Relaxed structures from a DFT study of Cu on Si's site in Si (Fd-3m)

They can include metastable forms, forms that only their symmetry keeps from distorting, and reference structures, such as a clean host or a free molecule. Many lattices were held, and may come from another functional. Learned potentials proposed many of the starting structures, and made any amorphous part.

A supercell with the defect (1 Cu and 215 Si atoms, net moment 1 μB), relaxed in HSE06:
216
Lattice="16.3327 0 0 0 0 16.3327 0 -16.3327 0" pbc="T T T"
Si 0.679 -15.652 0.681
Si 11.567 -15.652 0.681
Si 6.129 -15.649 0.678
Si 3.403 -12.925 0.676
Si 8.849 -12.93 0.679
Si 14.291 -12.927 0.679
Si 0.68 -10.206 0.668
Si 6.124 -10.208 0.679
Si 11.569 -10.209 0.68
Si 3.399 -7.487 0.677
Si 8.845 -7.487 0.682
Si 14.289 -7.495 0.681
Si 0.678 -4.768 0.681
Si 6.12 -4.765 0.68
Si 11.564 -4.773 0.689
Si 3.401 -2.043 0.68
Si 8.833 -2.046 0.692
Si 14.288 -2.045 0.683
Si 4.768 -14.285 2.034
Si 10.211 -14.289 2.043
Si 15.653 -14.286 2.039
Si 2.044 -11.558 2.033
Si 7.488 -11.568 2.04
Si 12.933 -11.565 2.044
Si 4.763 -8.844 2.04
Si 10.209 -8.848 2.043
Si 15.653 -8.849 2.044
Si 2.04 -6.127 2.042
Si 7.484 -6.124 2.043
Si 12.929 -6.135 2.044
Si 4.762 -3.403 2.043
Si 10.203 -3.407 2.045
Si 15.651 -3.405 2.041
Si 2.044 -0.678 2.039
Si 7.484 -0.68 2.045
Si 12.929 -0.681 2.041
Si 14.292 -15.65 3.396
Si 3.41 -15.647 3.391
Si 8.849 -15.65 3.401
Si 0.684 -12.918 3.391
Si 6.128 -12.927 3.402
Si 11.572 -12.928 3.403
Si 3.403 -10.201 3.403
Si 8.848 -10.208 3.404
Si 14.291 -10.205 3.409
Si 0.68 -7.482 3.41
Si 6.124 -7.484 3.404
Si 11.569 -7.491 3.41
Si 3.4 -4.765 3.402
Si 8.845 -4.766 3.409
Si 14.291 -4.769 3.4
Si 0.681 -2.041 3.396
Si 6.131 -2.043 3.397
Si 11.567 -2.043 3.399
Si 2.054 -14.274 4.741
Si 4.783 -0.671 4.744
Si 7.494 -14.287 4.763
Si 12.934 -14.293 4.763
Si 4.767 -11.563 4.762
Si 10.214 -11.567 4.767
Si 15.658 -11.568 4.764
Si 2.041 -8.842 4.77
Si 7.488 -8.845 4.765
Si 12.935 -8.844 4.776
Si 4.761 -6.123 4.767
Si 10.209 -6.126 4.769
Si 15.652 -6.111 4.776
Si 2.042 -3.397 4.762
Si 7.485 -3.403 4.768
Si 12.927 -3.409 4.754
Si 10.206 -0.686 4.761
Si 15.656 -0.677 4.754
Si 11.565 -15.651 6.117
Si 0.699 -15.637 6.089
Si 6.134 -15.648 6.121
Si 3.407 -12.925 6.121
Si 8.853 -12.927 6.128
Si 14.297 -12.936 6.122
Si 0.681 -10.207 6.13
Si 6.126 -10.202 6.126
Si 11.577 -10.213 6.134
Si 3.397 -7.475 6.131
Si 8.85 -7.488 6.129
Si 14.293 -7.474 6.138
Si 6.124 -4.765 6.129
Si 11.571 -4.762 6.129
Si 0.676 -4.734 6.142
Si 3.436 -2.04 6.089
Si 8.849 -2.043 6.128
Si 14.287 -2.042 6.105
Si 2.1 -0.648 7.422
Si 4.781 -14.277 7.478
Si 10.214 -14.296 7.489
Si 15.668 -14.313 7.477
Si 2.041 -11.573 7.487
Si 7.495 -11.561 7.486
Si 12.941 -11.582 7.493
Si 4.759 -8.843 7.488
Si 10.219 -8.843 7.491
Si 15.653 -8.843 7.491
Si 2.032 -6.107 7.494
Si 7.485 -6.126 7.489
Si 12.942 -6.1 7.501
Si 4.762 -3.395 7.486
Si 10.209 -3.404 7.491
Si 15.654 -3.342 7.512
Si 7.489 -0.679 7.486
Si 12.92 -0.702 7.471
Si 8.849 -15.654 8.85
Si 14.341 -15.732 8.801
Si 3.427 -15.639 8.833
Si 0.684 -12.945 8.845
Si 6.134 -12.92 8.845
Si 3.399 -10.206 8.847
Si 8.862 -10.21 8.849
Si 6.115 -7.478 8.848
Si 8.847 -4.767 8.85
Si 6.129 -2.04 8.847
Si 0.701 -1.891 8.785
Si 11.602 -12.968 8.852
Si 14.296 -10.212 8.85
Si 0.675 -7.475 8.853
Si 11.578 -7.476 8.852
Si 3.372 -4.723 8.851
Si 14.294 -4.719 8.87
Si 11.571 -2.049 8.858
Si 12.984 -14.368 10.206
Si 2.039 -14.318 10.202
Si 7.489 -14.288 10.207
Si 4.762 -11.569 10.204
Si 10.229 -11.587 10.208
Si 15.656 -11.581 10.205
Si 2.037 -8.843 10.207
Si 7.484 -8.848 10.207
Si 12.935 -8.846 10.209
Si 4.744 -6.104 10.207
Si 10.206 -6.128 10.213
Si 15.649 -6.105 10.21
Si 7.486 -3.404 10.209
Si 1.99 -3.322 10.202
Si 4.769 -0.676 10.205
Si 10.208 -0.683 10.211
Si 12.933 -3.374 10.252
Cu 15.619 -0.761 10.253
Si 0.705 -15.716 11.55
Si 6.129 -15.65 11.568
Si 11.574 -15.67 11.58
Si 14.305 -12.96 11.56
Si 3.402 -12.937 11.564
Si 8.85 -12.929 11.569
Si 0.678 -10.211 11.565
Si 6.119 -10.206 11.569
Si 11.578 -10.215 11.567
Si 3.39 -7.473 11.567
Si 8.846 -7.493 11.571
Si 14.291 -7.477 11.569
Si 6.124 -4.765 11.568
Si 11.562 -4.763 11.576
Si 0.653 -4.717 11.566
Si 3.408 -2.035 11.57
Si 8.846 -2.045 11.572
Si 14.251 -1.97 11.625
Si 4.763 -14.293 12.927
Si 10.211 -14.293 12.926
Si 15.655 -14.349 12.902
Si 2.035 -11.58 12.922
Si 7.485 -11.566 12.927
Si 12.939 -11.587 12.92
Si 10.212 -8.854 12.928
Si 4.754 -8.842 12.925
Si 15.651 -8.845 12.924
Si 2.025 -6.099 12.916
Si 7.482 -6.132 12.93
Si 12.927 -6.123 12.934
Si 4.765 -3.405 12.929
Si 10.198 -3.408 12.939
Si 15.61 -3.38 12.94
Si 2.052 -0.694 12.948
Si 7.486 -0.68 12.93
Si 12.874 -0.704 12.993
Si 8.848 -15.653 14.29
Si 14.28 -15.666 14.295
Si 3.411 -15.649 14.3
Si 0.677 -12.956 14.273
Si 6.125 -12.928 14.288
Si 11.572 -12.934 14.288
Si 3.396 -10.21 14.283
Si 8.847 -10.209 14.291
Si 14.293 -10.215 14.281
Si 0.676 -7.475 14.281
Si 6.118 -7.489 14.29
Si 11.569 -7.49 14.29
Si 3.397 -4.76 14.288
Si 8.838 -4.771 14.294
Si 14.283 -4.767 14.304
Si 11.526 -2.054 14.336
Si 0.67 -2.049 14.295
Si 6.125 -2.042 14.289
Si 7.487 -14.289 15.648
Si 4.762 -11.566 15.646
Si 15.652 -11.58 15.638
Si 12.931 -8.854 15.648
Si 2.037 -8.841 15.64
Si 4.759 -6.125 15.65
Si 2.041 -14.293 15.651
Si 12.931 -14.291 15.654
Si 10.21 -11.571 15.65
Si 7.485 -8.848 15.651
Si 10.206 -6.13 15.652
Si 15.648 -6.13 15.657
Si 2.038 -3.404 15.654
Si 7.481 -3.406 15.653
Si 12.92 -3.41 15.665
Si 4.769 -0.684 15.656
Si 10.183 -0.68 15.676
Si 15.649 -0.682 15.657

A supercell with the defect (1 Cu and 215 Si atoms, net moment 3 μB), relaxed in HSE06:
216
Lattice="16.3327 0 0 0 0 16.3327 0 -16.3327 0" pbc="T T T"
Si 0.679 -15.653 0.681
Si 6.125 -15.651 0.682
Si 11.569 -15.653 0.68
Si 3.402 -12.931 0.681
Si 8.847 -12.93 0.681
Si 14.29 -12.931 0.681
Si 0.681 -10.208 0.682
Si 6.125 -10.208 0.681
Si 11.569 -10.208 0.68
Si 3.403 -7.486 0.681
Si 8.847 -7.486 0.68
Si 14.291 -7.485 0.679
Si 0.68 -4.764 0.68
Si 6.125 -4.763 0.68
Si 11.57 -4.763 0.679
Si 3.402 -2.042 0.681
Si 8.848 -2.041 0.679
Si 14.291 -2.041 0.68
Si 4.763 -14.292 2.043
Si 10.208 -14.291 2.041
Si 15.652 -14.291 2.042
Si 2.041 -11.57 2.043
Si 7.486 -11.569 2.042
Si 12.93 -11.568 2.042
Si 4.763 -8.847 2.042
Si 10.208 -8.847 2.041
Si 15.65 -8.846 2.041
Si 2.041 -6.124 2.041
Si 7.486 -6.125 2.041
Si 12.93 -6.124 2.04
Si 4.764 -3.402 2.042
Si 10.209 -3.402 2.04
Si 15.652 -3.402 2.041
Si 2.042 -0.681 2.042
Si 7.487 -0.683 2.041
Si 12.93 -0.68 2.041
Si 3.401 -15.653 3.405
Si 8.846 -15.651 3.403
Si 14.291 -15.653 3.403
Si 0.68 -12.932 3.405
Si 6.124 -12.93 3.404
Si 11.569 -12.93 3.403
Si 3.402 -10.209 3.404
Si 8.847 -10.208 3.403
Si 14.291 -10.208 3.403
Si 0.681 -7.487 3.403
Si 6.125 -7.486 3.403
Si 11.569 -7.486 3.402
Si 3.402 -4.763 3.403
Si 8.847 -4.763 3.402
Si 14.29 -4.763 3.403
Si 0.679 -2.042 3.403
Si 6.125 -2.042 3.403
Si 11.569 -2.042 3.402
Si 2.04 -14.293 4.766
Si 7.485 -14.292 4.764
Si 12.932 -14.292 4.765
Si 4.763 -11.57 4.765
Si 10.208 -11.57 4.764
Si 15.652 -11.569 4.763
Si 2.041 -8.848 4.764
Si 7.486 -8.847 4.764
Si 12.93 -8.847 4.763
Si 4.763 -6.125 4.764
Si 10.209 -6.124 4.763
Si 15.65 -6.125 4.763
Si 2.041 -3.401 4.765
Si 7.486 -3.402 4.763
Si 12.931 -3.402 4.764
Si 4.764 -0.681 4.763
Si 10.207 -0.683 4.763
Si 15.652 -0.68 4.765
Si 0.678 -15.655 6.13
Si 6.123 -15.653 6.126
Si 11.568 -15.651 6.125
Si 3.401 -12.932 6.127
Si 8.846 -12.931 6.125
Si 14.291 -12.931 6.125
Si 0.68 -10.21 6.126
Si 6.124 -10.209 6.125
Si 11.569 -10.209 6.125
Si 3.402 -7.487 6.125
Si 8.847 -7.486 6.125
Si 14.29 -7.487 6.126
Si 0.682 -4.765 6.124
Si 6.124 -4.764 6.125
Si 11.569 -4.763 6.126
Si 3.402 -2.041 6.125
Si 8.846 -2.042 6.126
Si 14.291 -2.042 6.127
Si 4.761 -14.293 7.488
Si 10.208 -14.292 7.487
Si 15.649 -14.298 7.493
Si 2.039 -11.572 7.488
Si 7.485 -11.57 7.487
Si 12.932 -11.57 7.487
Si 4.763 -8.848 7.487
Si 10.208 -8.847 7.486
Si 15.652 -8.848 7.486
Si 2.04 -6.125 7.487
Si 7.486 -6.124 7.486
Si 12.93 -6.124 7.486
Si 4.763 -3.401 7.487
Si 10.208 -3.402 7.486
Si 15.651 -3.4 7.489
Si 2.034 -0.684 7.493
Si 7.485 -0.681 7.486
Si 12.933 -0.682 7.489
Si 3.398 -15.655 8.849
Si 8.846 -15.653 8.848
Si 14.286 -15.654 8.849
Si 0.678 -12.935 8.849
Si 6.122 -12.932 8.848
Si 11.568 -12.93 8.846
Si 3.401 -10.21 8.848
Si 8.846 -10.208 8.846
Si 14.291 -10.209 8.848
Si 0.679 -7.487 8.848
Si 6.125 -7.487 8.846
Si 11.569 -7.486 8.847
Si 3.403 -4.765 8.846
Si 8.847 -4.764 8.848
Si 14.292 -4.763 8.847
Si 0.679 -2.047 8.849
Si 6.124 -2.042 8.848
Si 11.57 -2.041 8.847
Si 2.034 -14.298 10.211
Si 7.485 -14.291 10.208
Si 12.933 -14.295 10.209
Si 4.764 -11.569 10.208
Si 10.207 -11.568 10.21
Si 15.652 -11.57 10.208
Si 2.042 -8.848 10.208
Si 7.487 -8.846 10.21
Si 12.93 -8.847 10.208
Si 4.765 -6.125 10.21
Si 10.21 -6.123 10.207
Si 15.653 -6.124 10.208
Si 2.038 -3.4 10.209
Si 7.486 -3.402 10.208
Si 12.938 -3.395 10.204
Si 4.762 -0.681 10.208
Si 10.209 -0.68 10.207
Cu 15.659 -0.675 10.202
Si 0.679 -15.654 11.574
Si 6.124 -15.653 11.569
Si 11.569 -15.652 11.568
Si 3.402 -12.931 11.569
Si 8.846 -12.931 11.57
Si 14.291 -12.931 11.569
Si 0.679 -10.209 11.569
Si 6.125 -10.208 11.569
Si 11.569 -10.208 11.57
Si 3.402 -7.487 11.57
Si 8.848 -7.485 11.569
Si 14.291 -7.486 11.568
Si 0.681 -4.763 11.568
Si 6.125 -4.763 11.57
Si 11.572 -4.761 11.567
Si 3.401 -2.042 11.569
Si 8.847 -2.041 11.569
Si 14.296 -2.037 11.564
Si 4.762 -14.292 12.929
Si 10.208 -14.291 12.93
Si 15.651 -14.295 12.927
Si 2.041 -11.57 12.928
Si 7.486 -11.568 12.93
Si 12.93 -11.569 12.929
Si 4.764 -8.847 12.93
Si 10.209 -8.845 12.93
Si 15.652 -8.847 12.93
Si 2.041 -6.125 12.93
Si 7.488 -6.124 12.93
Si 12.933 -6.121 12.927
Si 4.763 -3.402 12.929
Si 10.211 -3.4 12.927
Si 15.656 -3.395 12.922
Si 2.038 -0.682 12.927
Si 7.486 -0.68 12.93
Si 12.938 -0.677 12.922
Si 3.403 -15.651 14.292
Si 8.847 -15.653 14.291
Si 14.292 -15.652 14.291
Si 0.681 -12.929 14.293
Si 6.124 -12.93 14.291
Si 11.569 -12.931 14.291
Si 3.402 -10.209 14.291
Si 8.847 -10.208 14.291
Si 14.29 -10.208 14.291
Si 0.68 -7.486 14.291
Si 6.125 -7.486 14.291
Si 11.57 -7.484 14.29
Si 3.402 -4.763 14.291
Si 8.849 -4.763 14.29
Si 14.293 -4.761 14.288
Si 0.68 -2.041 14.291
Si 6.125 -2.042 14.291
Si 11.572 -2.04 14.288
Si 12.933 -3.4 15.649
Si 2.04 -14.292 15.652
Si 7.486 -14.291 15.652
Si 12.93 -14.291 15.652
Si 4.763 -11.57 15.652
Si 10.209 -11.569 15.651
Si 15.65 -11.568 15.653
Si 2.041 -8.847 15.652
Si 7.486 -8.847 15.652
Si 12.93 -8.845 15.651
Si 4.764 -6.124 15.651
Si 10.209 -6.123 15.651
Si 15.653 -6.123 15.651
Si 2.041 -3.402 15.652
Si 7.488 -3.402 15.651
Si 4.765 -0.683 15.653
Si 10.21 -0.68 15.651
Si 15.652 -0.68 15.651
